Relaxed point defects in ErCu2Ge2 (I4/mmm)

Each is one defect in a periodic cell, named by the atoms that it adds and removes. Nearby atoms may have rearranged, and its site needn't be the most stable one. Unless it was free, the lattice is the bulk crystal's, which may come from another functional.

One interstitial H atom (Cu4Er2Ge4H), relaxed in r2SCAN with the lattice free:
11
Lattice="4.0302 4.1417 -0.0227 4.0482 -4.1596 0.0152 6.0771 -6.2153 -5.0032" pbc="T T T"
Er 6.091 -6.179 -4.977
Ge 8.119 -8.093 -3.754
Ge 8.152 -3.979 -3.825
Cu 6.126 -4.274 -2.606
Cu 6.091 -0.262 -2.578
Cu 8.116 -6.023 -2.475
Cu 8.11 -1.892 -2.531
Ge 6.099 -2.316 -1.239
Ge 2.037 -2.035 -1.215
H 6.093 0.278 -0.973
Er 4.092 0.008 -0.005
